Relaxed structures: P-3m1 BaMg2As2(0001) on Pm-3m SrTiO3(110)

5 cells of BaMg2As2(0001) on 4 of SrTiO3(110), with [1-100] along [001]; the film is strained by +0.8% and −1.2% in the plane and +0.2% along its normal. The learned potential PET-MAD placed the film on the substrate, for up to three pairs of terminations. DFT then relaxed up to 6 Å on each side of the interface, with the rest of the substrate held and the rest of the film rigid, and the same atoms of each slab alone.

The interface (30 As, 15 Ba, 30 Mg, 84 O, 28 Sr and 28 Ti atoms), relaxed in r2SCAN+rVV10:
215
Lattice="-7.804 0 0 -3.902 -11.0365 0 0 0 56" pbc="T T F"
O -9.752 -6.598 7.116
O -5.85 -6.598 7.116
O -5.85 -1.08 7.116
O -1.948 -1.08 7.116
O -7.802 -8.435 8.021
O -3.9 -8.435 8.021
O -7.802 -2.916 8.021
O -3.9 -2.916 8.021
Ti -9.754 -8.003 8.145
Ti -5.852 -8.003 8.145
Ti -5.852 -2.485 8.145
Ti -1.95 -2.485 8.145
Sr -7.802 -10.961 8.198
Sr -3.901 -10.961 8.198
Sr -7.802 -5.443 8.198
Sr -3.901 -5.443 8.198
O -9.754 -9.834 9.435
O -5.852 -9.834 9.435
O -5.852 -4.316 9.435
O -1.95 -4.316 9.435
O -9.755 -7.072 9.695
O -5.854 -7.072 9.695
O -5.854 -1.554 9.695
O -1.952 -1.554 9.695
Ti -9.753 -10.971 10.922
Ti -5.851 -10.971 10.922
O -7.804 -5.535 10.93
Ti -5.851 -5.453 10.922
O -3.902 -5.535 10.93
Ti -1.949 -5.453 10.922
O -7.804 -0.017 10.93
O -3.902 -0.017 10.93
Sr -7.803 -8.243 10.968
Sr -3.901 -8.243 10.968
Sr -7.803 -2.725 10.968
Sr -3.901 -2.725 10.968
O -9.755 -9.657 12.315
O -5.853 -9.657 12.315
O -9.755 -6.898 12.315
O -5.853 -6.898 12.315
O -5.853 -4.139 12.315
O -1.951 -4.139 12.315
O -5.853 -1.38 12.315
O -1.951 -1.38 12.315
Ti -9.755 -8.277 13.694
O -7.804 -8.277 13.694
Ti -5.853 -8.277 13.694
O -3.902 -8.277 13.694
Sr -7.804 -5.518 13.694
Sr -3.902 -5.518 13.694
O -7.804 -2.759 13.694
Ti -5.853 -2.759 13.694
O -3.902 -2.759 13.694
Ti -1.951 -2.759 13.694
Sr -3.902 0 13.694
Sr 0 0 13.694
O -9.755 -9.657 15.074
O -5.853 -9.657 15.074
O -9.755 -6.898 15.074
O -5.853 -6.898 15.074
O -5.853 -4.139 15.074
O -1.951 -4.139 15.074
O -5.853 -1.38 15.074
O -1.951 -1.38 15.074
Sr -7.804 -8.277 16.453
Sr -3.902 -8.277 16.453
O -7.804 -5.518 16.453
Ti -5.853 -5.518 16.453
O -3.902 -5.518 16.453
Ti -1.951 -5.518 16.453
Sr -7.804 -2.759 16.453
Sr -3.902 -2.759 16.453
Ti -5.853 0 16.453
O -3.902 0 16.453
Ti -1.951 0 16.453
O 0 0 16.453
O -9.755 -9.657 17.833
O -5.853 -9.657 17.833
O -9.755 -6.898 17.833
O -5.853 -6.898 17.833
O -5.853 -4.139 17.833
O -1.951 -4.139 17.833
O -5.853 -1.38 17.833
O -1.951 -1.38 17.833
Ti -9.755 -8.277 19.212
O -7.804 -8.277 19.212
Ti -5.853 -8.277 19.212
O -3.902 -8.277 19.212
Sr -7.804 -5.518 19.212
Sr -3.902 -5.518 19.212
O -7.804 -2.759 19.212
Ti -5.853 -2.759 19.212
O -3.902 -2.759 19.212
Ti -1.951 -2.759 19.212
Sr -3.902 0 19.212
Sr 0 0 19.212
O -9.776 -6.857 20.523
O -5.83 -6.878 20.535
O -1.948 -1.358 20.537
O -5.855 -1.334 20.517
O -9.741 -9.604 20.699
O -5.864 -9.623 20.673
O -5.871 -4.1 20.678
O -1.928 -4.11 20.677
Sr -7.777 -8.276 21.944
Sr -3.924 -8.306 21.885
Sr -7.798 -2.758 21.889
Sr -3.908 -2.733 21.874
Ti -9.75 -11.023 22.004
Ti -5.856 -10.99 22.008
O -7.806 -5.631 21.951
Ti -9.751 -5.523 21.954
Ti -5.864 -5.494 22.002
O -3.891 -5.497 21.971
O -3.904 -0.05 21.972
O -7.799 -0.005 21.972
O -9.853 -7.191 23.145
O -5.883 -1.663 23.105
O -5.74 -7.141 23.167
O -1.909 -1.589 23.164
O -9.732 -10.008 23.622
O -5.874 -9.937 23.563
O -5.908 -4.463 23.553
O -1.887 -4.484 23.57
O -3.914 -2.983 24.506
Ti -1.96 -2.731 24.534
O -7.773 -8.345 24.621
Ti -9.775 -8.231 24.605
Ti -5.841 -2.659 24.604
Ti -5.837 -8.082 24.695
Sr -3.867 -5.548 24.691
O -7.772 -2.934 24.672
O -3.94 -8.565 24.779
Sr -7.842 -0.117 24.865
Sr -3.847 -0.003 24.92
Sr -7.856 -5.546 24.951
O -5.811 -1.248 25.747
O -9.826 -6.913 25.816
O -5.802 -6.643 25.818
O -2.022 -1.634 25.929
Mg -9.589 -7.356 27.713
Mg -5.684 -5.687 27.671
Mg -1.798 -2.704 27.652
Mg -5.648 -1.075 27.697
As -8.177 -9.74 28.07
Mg -5.542 -9.657 28.091
As -8.226 -5.138 28.287
As -4.348 -3.3 28.312
As -0.328 -0.776 28.641
As -4.252 -7.55 28.787
Ba -6.875 -3.119 30.55
Ba -6.925 -7.45 30.638
Ba -2.959 -5.244 30.571
Ba -3.014 -0.917 30.617
Ba -10.683 -9.708 30.659
As -5.565 -9.701 32.737
As -9.467 -7.494 32.737
As -5.565 -5.287 32.737
As -1.663 -3.08 32.737
As -5.565 -0.872 32.737
Mg -8.158 -9.702 33.537
Mg -4.256 -7.495 33.537
Mg -8.159 -5.287 33.537
Mg -4.257 -3.08 33.537
Mg -0.354 -0.873 33.537
Mg -5.574 -9.704 35.435
Mg -9.476 -7.496 35.435
Mg -5.574 -5.289 35.435
Mg -1.672 -3.082 35.435
Mg -5.574 -0.875 35.435
As -8.166 -9.703 36.236
As -4.264 -7.495 36.236
As -8.166 -5.288 36.236
As -4.264 -3.081 36.236
As -0.362 -0.874 36.236
Ba -10.768 -9.703 38.359
Ba -6.865 -7.495 38.359
Ba -2.963 -5.288 38.359
Ba -6.865 -3.081 38.359
Ba -2.963 -0.873 38.359
As -5.565 -9.701 40.481
As -9.467 -7.494 40.481
As -5.565 -5.287 40.481
As -1.663 -3.08 40.481
As -5.565 -0.872 40.481
Mg -8.158 -9.702 41.281
Mg -4.256 -7.495 41.281
Mg -8.159 -5.287 41.281
Mg -4.257 -3.08 41.281
Mg -0.354 -0.873 41.281
Mg -5.574 -9.704 43.179
Mg -9.476 -7.496 43.179
Mg -5.574 -5.289 43.179
Mg -1.672 -3.082 43.179
Mg -5.574 -0.875 43.179
As -8.166 -9.703 43.979
As -4.264 -7.495 43.979
As -8.166 -5.288 43.979
As -4.264 -3.081 43.979
As -0.362 -0.874 43.979
Ba -10.758 -9.701 46.089
Ba -6.856 -7.494 46.089
Ba -2.954 -5.286 46.089
Ba -6.856 -3.079 46.089
Ba -2.954 -0.872 46.089
As -5.56 -9.707 48.289
As -9.462 -7.5 48.289
As -5.56 -5.293 48.289
As -1.658 -3.085 48.289
As -5.56 -0.878 48.289
Mg -8.152 -9.705 48.867
Mg -4.25 -7.497 48.867
Mg -8.152 -5.29 48.867
Mg -4.25 -3.083 48.867
Mg -0.348 -0.875 48.867

The strained slab of P-3m1 BaMg2As2(0001) alone (30 As, 15 Ba and 30 Mg atoms), relaxed in r2SCAN+rVV10:
75
Lattice="-7.804 0 0 -3.902 -11.0365 0 0 0 34.56" pbc="T T F"
Mg -5.57 -9.706 6.77
Mg -9.469 -7.499 6.771
Mg -5.571 -5.29 6.772
Mg -1.667 -3.083 6.769
Mg -5.569 -0.877 6.771
As -8.158 -9.707 7.361
As -4.259 -7.499 7.358
As -8.16 -5.293 7.359
As -4.256 -3.083 7.358
As -0.355 -0.877 7.358
Ba -2.954 -0.875 9.55
Ba -10.76 -9.704 9.553
Ba -6.856 -7.496 9.555
Ba -2.955 -5.289 9.551
Ba -6.858 -3.082 9.553
As -5.544 -9.705 11.662
As -9.446 -7.497 11.662
As -5.544 -5.29 11.662
As -1.642 -3.083 11.662
As -5.544 -0.875 11.662
Mg -8.138 -9.705 12.461
Mg -4.236 -7.498 12.461
Mg -8.137 -5.29 12.461
Mg -4.236 -3.083 12.461
Mg -0.334 -0.876 12.461
Mg -5.553 -9.707 14.359
Mg -9.455 -7.5 14.359
Mg -5.553 -5.292 14.359
Mg -1.651 -3.085 14.359
Mg -5.553 -0.878 14.359
As -8.145 -9.706 15.16
As -4.243 -7.499 15.16
As -8.145 -5.291 15.16
As -4.243 -3.084 15.16
As -0.341 -0.877 15.16
Ba -10.746 -9.706 17.283
Ba -6.845 -7.498 17.283
Ba -2.942 -5.291 17.283
Ba -6.845 -3.084 17.283
Ba -2.942 -0.877 17.283
As -5.544 -9.705 19.405
As -9.446 -7.497 19.405
As -5.544 -5.29 19.405
As -1.642 -3.083 19.405
As -5.544 -0.875 19.405
Mg -8.138 -9.705 20.205
Mg -4.236 -7.498 20.205
Mg -8.137 -5.29 20.205
Mg -4.236 -3.083 20.205
Mg -0.334 -0.876 20.205
Mg -5.553 -9.707 22.103
Mg -9.455 -7.5 22.103
Mg -5.553 -5.292 22.103
Mg -1.651 -3.085 22.103
Mg -5.553 -0.878 22.103
As -8.145 -9.706 22.904
As -4.243 -7.499 22.904
As -8.145 -5.291 22.904
As -4.243 -3.084 22.904
As -0.341 -0.877 22.904
Ba -10.737 -9.704 25.013
Ba -6.835 -7.497 25.013
Ba -2.933 -5.289 25.013
Ba -6.835 -3.082 25.013
Ba -2.933 -0.875 25.013
As -5.539 -9.71 27.213
As -9.441 -7.503 27.213
As -5.539 -5.296 27.213
As -1.637 -3.088 27.213
As -5.539 -0.881 27.213
Mg -8.131 -9.708 27.791
Mg -4.229 -7.5 27.791
Mg -8.131 -5.293 27.791
Mg -4.229 -3.086 27.791
Mg -0.327 -0.879 27.791
